Relaxed structures from a DFT study of these cases:
- the reaction Pb(OCH3)* + F* → Pb vacancy + PbF(OCH3)(g) at a top Pb atom (originally bonded to 7 F) on β-PbF2(111)
- the reaction Pb* + F* + CH3OH(g) → Pb(OCH3)* + HF(g) at a top Pb atom (originally bonded to 7 F) on β-PbF2(111)
- the etch reaction PbF2(s) + CH3OH(g) → PbF(OCH3)(g) + HF(g) of bulk PbF2 (Fm-3m)
- the reaction Pb* + F* + Si(CH3)3(OCH3)(g) → Pb(OCH3)* + SiF(CH3)3(g) at a top Pb atom (originally bonded to 7 F) on β-PbF2(111)
- the reaction Pb* + 2 F* + Si(CH3)3(OCH3)(g) → Pb vacancy + PbF(OCH3)(g) + SiF(CH3)3(g) at a top Pb atom (originally bonded to 7 F) on β-PbF2(111)
- a top Pb atom (originally bonded to 7 F) carrying 1 OCH3 (the surface has 1 F fewer) on β-PbF2(111)
- the reaction Pb* + 2 F* + CH3OH(g) → Pb vacancy + PbF(OCH3)(g) + HF(g) at a top Pb atom (originally bonded to 7 F) on β-PbF2(111)
- the reaction Pb* + 2 F* → Pb vacancy + PbF2(g) at a top Pb atom (originally bonded to 7 F) on β-PbF2(111)

They can include metastable forms and reference structures, such as a clean host or a free molecule. Learned potentials proposed many of the starting structures, and made any amorphous part.

A slab (54 F and 27 Pb atoms), relaxed in r2SCAN+rVV10 with the first 18 atoms held:
81
Lattice="12.4969 0 0 6.2484 10.8226 0 0 0 27.5" pbc="T T F"
F 4.166 0.001 6.001
F 8.331 0.001 6
F 12.496 0.004 6
F 2.083 3.609 6.001
F 6.249 3.609 6
F 10.413 3.61 6.001
F 4.167 7.217 6
F 8.331 7.219 6
F 12.497 7.216 6.001
Pb 4.162 2.405 6.655
Pb 8.329 2.406 6.654
Pb 12.493 2.402 6.655
Pb 6.244 6.012 6.654
Pb 10.411 6.012 6.655
Pb 14.575 6.012 6.655
Pb 8.329 9.618 6.656
Pb 12.495 9.621 6.655
Pb 16.66 9.619 6.654
F 2.083 1.206 7.549
F 6.247 1.203 7.548
F 10.415 1.206 7.547
F 4.166 4.811 7.547
F 8.331 4.811 7.547
F 12.498 4.811 7.547
F 6.247 8.421 7.545
F 10.414 8.42 7.547
F 14.579 8.42 7.548
F 4.162 2.404 9.112
F 8.325 2.404 9.112
F 12.496 2.403 9.114
F 6.246 6.013 9.112
F 10.415 6.011 9.113
F 14.578 6.014 9.112
F 8.33 9.622 9.113
F 12.498 9.623 9.114
F 16.659 9.621 9.112
Pb 2.086 1.206 10.02
Pb 6.252 1.205 10.021
Pb 10.417 1.2 10.022
Pb 4.163 4.815 10.025
Pb 8.328 4.81 10.02
Pb 12.495 4.81 10.021
Pb 6.248 8.419 10.023
Pb 10.411 8.419 10.023
Pb 14.574 8.418 10.018
F 4.161 -0.001 10.933
F 8.326 0.001 10.934
F 12.494 0 10.931
F 2.085 3.609 10.932
F 6.247 3.608 10.931
F 10.411 3.61 10.93
F 8.331 7.218 10.929
F 12.497 7.214 10.932
F 16.659 7.213 10.933
F 2.082 1.208 12.496
F 6.245 1.201 12.495
F 10.413 1.205 12.494
F 4.168 4.805 12.493
F 8.326 4.815 12.493
F 12.498 4.807 12.494
F 6.245 8.417 12.492
F 10.419 8.415 12.494
F 14.576 8.422 12.496
Pb 0.001 0.001 13.387
Pb 4.164 0.003 13.388
Pb 8.327 0 13.388
Pb 6.245 3.612 13.389
Pb 10.411 3.605 13.385
Pb 14.576 3.609 13.389
Pb 8.331 7.212 13.387
Pb 12.493 7.219 13.386
Pb 16.659 7.219 13.389
F 4.164 2.403 14.036
F 8.33 2.41 14.031
F 12.496 2.405 14.036
F 6.249 6.011 14.039
F 10.409 6.014 14.034
F 14.582 6.014 14.031
F 8.329 9.623 14.032
F 12.497 9.619 14.037
F 16.66 9.618 14.035

A slab (1 C, 53 F, 3 H, 1 O and 27 Pb atoms), relaxed in r2SCAN+rVV10 with the first 18 atoms held:
85
Lattice="12.4969 0 0 6.2484 10.8226 0 0 0 27.5" pbc="T T F"
F 4.166 0.001 6.001
F 8.331 0.001 6
F 12.496 0.004 6
F 2.083 3.609 6.001
F 6.249 3.609 6
F 10.413 3.61 6.001
F 4.167 7.217 6
F 8.331 7.219 6
F 12.497 7.216 6.001
Pb 4.162 2.405 6.655
Pb 8.329 2.406 6.654
Pb 12.493 2.402 6.655
Pb 6.244 6.012 6.654
Pb 10.411 6.012 6.655
Pb 14.575 6.012 6.655
Pb 8.329 9.618 6.656
Pb 12.495 9.621 6.655
Pb 16.66 9.619 6.654
F 2.082 1.205 7.549
F 6.249 1.203 7.549
F 10.414 1.204 7.547
F 4.167 4.812 7.548
F 8.331 4.812 7.549
F 12.497 4.813 7.55
F 6.248 8.42 7.547
F 10.413 8.419 7.55
F 14.581 8.419 7.547
F 4.164 2.406 9.115
F 8.33 2.41 9.112
F 12.494 2.409 9.113
F 6.25 6.012 9.111
F 10.412 6.013 9.114
F 14.575 6.011 9.113
F 8.333 9.617 9.113
F 12.492 9.619 9.112
F 16.662 9.621 9.111
Pb 2.082 1.203 10.025
Pb 6.246 1.204 10.024
Pb 10.412 1.203 10.017
Pb 4.164 4.809 10.024
Pb 8.328 4.81 10.022
Pb 12.497 4.81 10.024
Pb 6.246 8.418 10.016
Pb 10.413 8.42 10.022
Pb 14.58 8.418 10.017
F 0.003 0.002 10.921
F 8.325 0.003 10.921
F 6.256 3.614 10.93
F 10.412 3.596 10.939
F 14.568 3.613 10.931
F 4.164 7.21 10.92
F 8.319 7.222 10.939
F 12.506 7.222 10.939
F 10.412 10.812 10.93
F 2.121 1.226 12.493
F 6.211 1.223 12.493
F 10.413 1.157 12.49
F 4.165 4.767 12.493
F 8.336 4.816 12.499
F 12.488 4.813 12.498
F 6.206 8.442 12.49
F 10.413 8.41 12.499
F 14.62 8.441 12.49
Pb 4.163 0.008 13.393
Pb 2.088 3.604 13.393
Pb 6.24 3.605 13.392
Pb 10.413 3.61 13.388
Pb 8.332 7.213 13.388
Pb 12.493 7.214 13.388
Pb 16.659 7.229 13.393
Pb 14.589 10.817 13.392
Pb 18.731 10.813 13.393
F 8.34 2.402 14.043
F 12.485 2.404 14.045
F 6.251 6.023 14.046
F 10.412 6.013 14.045
F 14.576 6.024 14.044
F 8.322 9.614 14.043
F 12.504 9.612 14.045
F 4.164 2.405 14.082
O 16.662 9.621 14.292
C 16.661 9.623 15.7
H 16.793 8.613 16.121
H 15.718 10.015 16.117
H 17.469 10.245 16.119

A slab (1 C, 53 F, 3 H, 1 O and 27 Pb atoms), relaxed in r2SCAN+rVV10 with the first 18 atoms held:
85
Lattice="12.4969 0 0 6.2484 10.8226 0 0 0 27.5" pbc="T T F"
F 4.166 0.001 6.001
F 8.331 0.001 6
F 12.496 0.004 6
F 2.083 3.609 6.001
F 6.249 3.609 6
F 10.413 3.61 6.001
F 4.167 7.217 6
F 8.331 7.219 6
F 12.497 7.216 6.001
Pb 4.162 2.405 6.655
Pb 8.329 2.406 6.654
Pb 12.493 2.402 6.655
Pb 6.244 6.012 6.654
Pb 10.411 6.012 6.655
Pb 14.575 6.012 6.655
Pb 8.329 9.618 6.656
Pb 12.495 9.621 6.655
Pb 16.66 9.619 6.654
F 6.249 1.202 7.549
F 10.415 1.203 7.549
F 4.166 4.812 7.547
F 8.331 4.81 7.548
F 12.499 4.811 7.549
F 6.245 8.422 7.545
F 10.413 8.42 7.548
F 14.58 8.42 7.549
F 2.082 1.205 7.551
F 4.161 2.405 9.109
F 8.326 2.409 9.109
F 12.495 2.408 9.11
F 6.252 6.011 9.107
F 10.416 6.011 9.11
F 14.572 6.014 9.109
F 8.335 9.619 9.11
F 12.495 9.619 9.11
F 16.657 9.62 9.108
Pb 2.087 1.207 10.024
Pb 6.252 1.206 10.024
Pb 10.418 1.198 10.016
Pb 4.163 4.814 10.03
Pb 8.326 4.809 10.022
Pb 12.495 4.809 10.021
Pb 6.246 8.419 10.016
Pb 10.41 8.421 10.023
Pb 14.574 8.418 10.012
F 0.001 0.003 10.915
F 8.321 0.007 10.923
F 6.257 3.614 10.931
F 10.411 3.596 10.939
F 14.573 3.616 10.932
F 4.164 7.206 10.919
F 8.32 7.224 10.936
F 12.508 7.219 10.943
F 10.411 10.811 10.932
F 2.121 1.233 12.496
F 6.216 1.226 12.497
F 10.417 1.163 12.496
F 4.165 4.755 12.494
F 8.331 4.816 12.5
F 12.494 4.814 12.503
F 6.208 8.439 12.49
F 10.417 8.412 12.501
F 14.619 8.444 12.495
Pb 4.162 0.003 13.395
Pb 2.089 3.601 13.397
Pb 6.235 3.608 13.398
Pb 10.412 3.605 13.388
Pb 8.331 7.21 13.387
Pb 12.49 7.211 13.387
Pb 16.66 7.24 13.398
Pb 14.58 10.815 13.393
Pb 18.728 10.819 13.394
F 8.341 2.406 14.041
F 10.412 6.016 14.045
F 14.579 6.024 14.038
F 8.327 9.613 14.046
F 12.503 9.618 14.048
F 4.167 2.404 14.086
F 12.482 2.4 14.05
F 6.249 6.025 14.05
O 16.669 9.617 14.301
C 16.669 9.635 15.71
H 16.41 8.656 16.143
H 17.653 9.909 16.126
H 15.946 10.358 16.12

A slab (1 C, 53 F, 3 H, 1 O and 27 Pb atoms), relaxed in r2SCAN+rVV10 with the first 18 atoms held:
85
Lattice="12.4969 0 0 6.2484 10.8226 0 0 0 27.5" pbc="T T F"
F 4.166 0.001 6.001
F 8.331 0.001 6
F 12.496 0.004 6
F 2.083 3.609 6.001
F 6.249 3.609 6
F 10.413 3.61 6.001
F 4.167 7.217 6
F 8.331 7.219 6
F 12.497 7.216 6.001
Pb 4.162 2.405 6.655
Pb 8.329 2.406 6.654
Pb 12.493 2.402 6.655
Pb 6.244 6.012 6.654
Pb 10.411 6.012 6.655
Pb 14.575 6.012 6.655
Pb 8.329 9.618 6.656
Pb 12.495 9.621 6.655
Pb 16.66 9.619 6.654
F 6.249 1.207 7.541
F 2.075 1.209 7.55
F 10.421 1.21 7.561
F 4.167 4.823 7.566
F 8.34 4.811 7.563
F 12.493 4.808 7.553
F 6.23 8.418 7.61
F 10.411 8.406 7.556
F 14.591 8.41 7.566
F 4.196 2.358 9.066
F 8.289 2.374 9.073
F 12.507 2.423 9.093
F 6.284 5.975 9.11
F 10.442 6.013 9.089
F 14.519 5.985 9.113
F 8.386 9.651 9.078
F 12.47 9.677 9.071
F 16.635 9.672 9.127
Pb 6.241 1.206 9.946
Pb 2.088 1.175 9.98
Pb 10.407 1.195 10.018
Pb 4.2 4.842 10.025
Pb 8.308 4.815 10.016
Pb 12.5 4.811 10.009
Pb 10.382 8.422 9.998
Pb 6.204 8.432 10.134
Pb 14.614 8.408 10.051
F 16.567 7.166 10.557
F 12.493 0.195 10.781
F 6.253 3.56 10.935
F 8.558 7.079 10.866
F 4.192 0.036 11.01
F 8.299 0.045 11.001
F 10.435 3.622 11.025
F 14.564 3.583 10.992
F 12.443 7.174 10.987
F 6.225 6.765 12.019
F 17.289 9.215 12.159
F 7.857 9.345 12.184
F 4.174 4.837 12.542
F 14.481 8.388 12.528
F 6.231 0.953 12.581
F 10.415 1.177 12.561
F 2.086 1.331 12.551
F 8.272 4.811 12.576
F 12.588 4.833 12.557
F 10.573 8.387 12.566
Pb 6.26 10.723 13.204
Pb 2.066 3.478 13.348
Pb 8.209 7.159 13.282
Pb 10.476 10.809 13.336
Pb 14.513 10.799 13.323
Pb 6.242 3.643 13.376
Pb 10.435 3.577 13.392
Pb 4.535 7.193 13.445
Pb 12.392 7.241 13.352
F 8.277 2.296 13.935
F 10.445 6.003 13.943
F 4.177 2.291 13.987
F 12.547 2.496 14.047
F 12.45 9.639 14.141
O 6.19 8.544 14.424
F 6.188 5.75 14.466
C 6.319 8.443 15.822
H 7.189 7.835 16.112
H 5.444 7.969 16.29
H 6.437 9.435 16.283

A slab (1 C, 53 F, 3 H, 1 O and 27 Pb atoms), relaxed in r2SCAN+rVV10 with the first 18 atoms held:
85
Lattice="12.4969 0 0 6.2484 10.8226 0 0 0 27.5" pbc="T T F"
F 4.166 0.001 6.001
F 8.331 0.001 6
F 12.496 0.004 6
F 2.083 3.609 6.001
F 6.249 3.609 6
F 10.413 3.61 6.001
F 4.167 7.217 6
F 8.331 7.219 6
F 12.497 7.216 6.001
Pb 4.162 2.405 6.655
Pb 8.329 2.406 6.654
Pb 12.493 2.402 6.655
Pb 6.244 6.012 6.654
Pb 10.411 6.012 6.655
Pb 14.575 6.012 6.655
Pb 8.329 9.618 6.656
Pb 12.495 9.621 6.655
Pb 16.66 9.619 6.654
F 6.252 1.201 7.545
F 2.074 1.211 7.556
F 10.417 1.21 7.555
F 4.157 4.815 7.556
F 8.337 4.809 7.556
F 12.494 4.814 7.553
F 6.255 8.418 7.589
F 10.418 8.417 7.557
F 14.577 8.414 7.557
F 4.215 2.376 9.086
F 8.288 2.385 9.074
F 12.485 2.441 9.094
F 6.256 5.962 9.136
F 10.419 6.009 9.087
F 14.545 6.006 9.091
F 8.378 9.635 9.141
F 16.629 9.64 9.101
F 12.494 9.666 9.075
Pb 2.081 1.19 10.029
Pb 6.25 1.202 9.96
Pb 10.405 1.169 9.989
Pb 4.175 4.815 10.028
Pb 8.308 4.798 9.999
Pb 12.492 4.813 9.998
Pb 10.414 8.442 9.998
Pb 14.604 8.443 9.99
Pb 6.27 8.412 10.271
F 12.5 0.279 10.853
F 8.564 7.079 10.881
F 16.41 7.063 10.868
F 8.273 0.034 10.987
F 6.283 3.559 11.004
F 10.413 3.597 10.991
F 14.522 3.643 10.961
F 12.51 7.221 10.991
F 10.475 10.813 11.001
F 17.231 9.291 11.971
F 6.248 6.769 12.203
F 7.681 9.243 12.195
F 10.416 1.179 12.542
F 2.193 1.31 12.516
F 4.131 4.674 12.524
F 12.466 4.824 12.547
F 10.365 8.348 12.55
F 14.602 8.433 12.548
F 6.024 1.33 12.561
F 8.361 4.893 12.55
Pb 8.386 7.187 13.197
Pb 12.303 0.004 13.274
Pb 4.183 0.088 13.342
Pb 6.181 3.544 13.345
Pb 16.567 7.369 13.267
Pb 10.412 3.638 13.376
Pb 14.555 3.621 13.377
Pb 12.472 7.202 13.376
Pb 14.632 10.79 13.39
F 8.224 2.394 13.904
F 14.577 6.062 13.949
F 12.45 9.718 13.908
F 12.449 2.382 13.956
F 10.425 6.007 14.029
F 4.24 2.362 14.192
O 16.618 9.666 14.479
C 16.562 9.726 15.882
H 15.649 10.229 16.244
H 16.569 8.724 16.338
H 17.413 10.281 16.307

A slab (52 F and 26 Pb atoms), relaxed in r2SCAN+rVV10 with the first 18 atoms held:
78
Lattice="12.4969 0 0 6.2484 10.8226 0 0 0 27.5" pbc="T T F"
F 4.166 0.001 6.001
F 8.331 0.001 6
F 12.496 0.004 6
F 2.083 3.609 6.001
F 6.249 3.609 6
F 10.413 3.61 6.001
F 4.167 7.217 6
F 8.331 7.219 6
F 12.497 7.216 6.001
Pb 4.162 2.405 6.655
Pb 8.329 2.406 6.654
Pb 12.493 2.402 6.655
Pb 6.244 6.012 6.654
Pb 10.411 6.012 6.655
Pb 14.575 6.012 6.655
Pb 8.329 9.618 6.656
Pb 12.495 9.621 6.655
Pb 16.66 9.619 6.654
F 2.08 1.213 7.534
F 6.263 1.206 7.534
F 14.586 8.406 7.549
F 10.414 1.221 7.565
F 4.162 4.83 7.556
F 8.348 4.807 7.583
F 12.48 4.808 7.644
F 6.233 8.411 7.555
F 10.414 8.407 7.562
F 8.325 9.615 9.045
F 4.184 2.345 9.065
F 8.322 2.404 9.093
F 12.515 2.369 9.103
F 6.308 6.038 9.1
F 10.41 6.033 9.111
F 14.51 5.97 9.128
F 12.428 9.663 9.069
F 16.7 9.657 9.084
Pb 2.111 1.215 9.952
Pb 6.248 1.196 9.953
Pb 10.422 1.203 10.027
Pb 6.181 8.397 9.966
Pb 10.416 8.426 9.975
Pb 8.349 4.827 10.058
Pb 12.507 4.833 10.091
Pb 4.149 4.878 10.077
Pb 14.627 8.362 10.075
F 4.185 7.217 10.589
F 2.192 3.488 10.805
F 12.457 7.374 10.768
F 10.204 3.452 10.923
F 0.064 0.02 10.958
F 8.281 0.064 10.979
F 6.324 3.55 10.99
F 8.273 7.284 11.002
F 10.472 10.811 11
F 14.001 5.671 12.056
F 10.933 5.683 12.158
F 12.484 2.803 12.329
F 4.202 4.621 12.486
F 14.428 8.509 12.477
F 10.422 0.957 12.583
F 2.116 1.158 12.553
F 6.289 1.225 12.553
F 8.249 4.923 12.625
F 10.272 8.362 12.626
F 6.422 8.65 12.573
Pb 0.158 0.128 13.222
Pb 10.51 3.683 13.248
Pb 14.562 3.716 13.204
Pb 12.556 7.115 13.193
Pb 8.286 7.431 13.277
Pb 14.474 10.82 13.348
Pb 4.214 0.019 13.434
Pb 6.238 3.495 13.357
F 8.26 2.338 13.934
F 4.294 2.316 14.11
F 8.316 9.653 14.128
F 12.472 9.722 14.081
F 12.524 4.835 14.252

A slab (52 F and 26 Pb atoms), relaxed in r2SCAN+rVV10 with the first 18 atoms held:
78
Lattice="12.4969 0 0 6.2484 10.8226 0 0 0 27.5" pbc="T T F"
F 4.166 0.001 6.001
F 8.331 0.001 6
F 12.496 0.004 6
F 2.083 3.609 6.001
F 6.249 3.609 6
F 10.413 3.61 6.001
F 4.167 7.217 6
F 8.331 7.219 6
F 12.497 7.216 6.001
Pb 4.162 2.405 6.655
Pb 8.329 2.406 6.654
Pb 12.493 2.402 6.655
Pb 6.244 6.012 6.654
Pb 10.411 6.012 6.655
Pb 14.575 6.012 6.655
Pb 8.329 9.618 6.656
Pb 12.495 9.621 6.655
Pb 16.66 9.619 6.654
F 2.082 1.204 7.55
F 8.34 4.804 7.538
F 12.488 4.806 7.537
F 6.249 1.202 7.55
F 10.413 1.21 7.556
F 4.167 4.822 7.567
F 6.245 8.418 7.56
F 10.414 8.421 7.567
F 14.583 8.418 7.561
F 4.164 2.378 9.093
F 8.32 2.394 9.092
F 12.503 2.392 9.092
F 6.312 5.984 9.118
F 10.412 6.038 9.081
F 14.514 5.983 9.119
F 8.373 9.646 9.104
F 12.452 9.649 9.106
F 16.663 9.676 9.127
Pb 2.087 1.214 9.99
Pb 6.243 1.213 9.988
Pb 10.413 1.189 10.035
Pb 8.334 4.809 9.991
Pb 12.491 4.808 9.991
Pb 10.412 8.421 9.998
Pb 4.163 4.843 10.075
Pb 6.214 8.388 10.05
Pb 14.608 8.386 10.053
F 16.661 7.219 10.554
F 8.335 0.051 10.948
F 12.487 0.052 10.949
F 6.301 3.619 10.941
F 14.525 3.615 10.933
F 12.446 7.151 10.946
F 4.163 0.038 10.97
F 10.413 3.591 11.016
F 8.381 7.149 10.952
F 2 1.06 12.518
F 6.328 1.058 12.517
F 4.165 4.515 12.494
F 8.232 4.74 12.5
F 12.602 4.748 12.493
F 6.494 8.566 12.465
F 14.338 8.558 12.468
F 10.413 1.117 12.554
F 10.412 8.643 12.554
Pb 0.141 0.014 13.349
Pb 8.187 0.011 13.349
Pb 10.407 3.548 13.383
Pb 6.323 3.77 13.389
Pb 14.493 3.768 13.395
Pb 8.277 7.224 13.403
Pb 12.545 7.218 13.406
Pb 10.415 10.729 13.387
F 10.416 5.976 13.769
F 8.297 2.399 13.991
F 12.532 2.407 13.993
F 6.557 5.845 14.232
F 8.416 9.706 14.199
F 12.41 9.707 14.203
F 14.237 5.827 14.275
